Relaxed surfaces of Zr4BN3 (R-3m)

Miller indices refer to the conventional cell with roughly a = 3.3 Å, c = 32.2 Å. A slab's termination, or an adsorbate's site, needn't be the most stable one. Unless it was free, the lattice is the bulk crystal's, which may come from another functional.

A (01-18) slab (5 B, 15 N and 20 Zr atoms), relaxed in r2SCAN:
40
Lattice="3.2966 0 0 0 13.2138 0 0 0 24.4611" pbc="T T F"
B 0 9.977 7.356
N 0 6.455 7.55
N 0 0.148 7.615
N 0 3.316 7.639
Zr 1.648 8.174 7.551
Zr 1.648 4.92 7.721
Zr 1.648 11.718 7.665
Zr 1.648 1.687 7.783
N 1.648 4.902 9.822
B 1.648 8.282 9.822
Zr 0 0.075 9.935
Zr 0 6.595 9.908
Zr 0 9.95 9.889
N 1.648 11.666 9.884
N 1.648 1.675 9.956
Zr 0 3.263 9.976
N 0 0.027 12.231
Zr 1.648 1.654 12.239
Zr 1.648 4.932 12.231
B 0 6.634 12.231
Zr 1.648 8.336 12.23
N 0 10.026 12.173
Zr 1.648 11.615 12.222
N 0 3.242 12.289
Zr 0 10.006 14.485
N 1.648 11.593 14.505
Zr 0 13.193 14.527
N 1.648 1.603 14.577
Zr 0 3.318 14.572
B 1.648 4.986 14.639
Zr 0 6.673 14.553
N 1.648 8.366 14.639
Zr 1.648 8.348 16.74
Zr 1.648 11.582 16.678
Zr 1.648 1.55 16.796
N 0 9.953 16.822
N 0 13.121 16.846
Zr 1.648 5.094 16.91
N 0 6.813 16.911
B 0 3.291 17.105

A (0 1 -1 11) slab (5 B, 15 N and 20 Zr atoms), relaxed in r2SCAN with the first 15 atoms held:
40
Lattice="3.2966 0 0 1.6483 15.0408 0 0 0 24.9512" pbc="T T F"
Zr 1.648 8.544 10.72
B 3.297 10.211 11.011
Zr 1.648 11.878 11.301
N 3.297 13.554 11.6
Zr 3.297 0.095 11.808
N 1.648 1.698 12.036
Zr 3.297 3.3 12.264
N 1.648 4.882 12.471
Zr 3.297 6.557 12.77
B 1.648 8.224 13.061
Zr 3.297 9.891 13.351
N 1.648 11.567 13.65
Zr 3.297 13.149 13.858
N 1.648 14.751 14.086
Zr 1.648 1.313 14.314
N 1.648 2.79 7.702
Zr 3.297 4.028 7.841
N 1.648 5.739 8.006
Zr 3.297 7.277 8.318
N 1.648 8.811 8.399
Zr 3.297 10.489 8.717
B 1.648 12.257 8.795
Zr 3.297 13.877 9.361
N 3.297 0.462 9.602
Zr 1.648 2.005 9.625
N 3.297 3.662 9.973
Zr 1.648 5.293 10.298
N 3.297 6.894 10.399
N 3.297 2.885 14.559
Zr 1.648 4.57 14.803
B 3.297 6.238 15.243
Zr 1.648 7.999 15.391
N 3.297 9.669 15.654
Zr 1.648 11.206 15.763
N 3.297 12.762 16.128
Zr 1.648 14.396 16.22
N 1.648 0.847 16.592
Zr 3.297 2.436 16.727
B 1.648 4.09 17.265
Zr 3.297 5.639 17.441
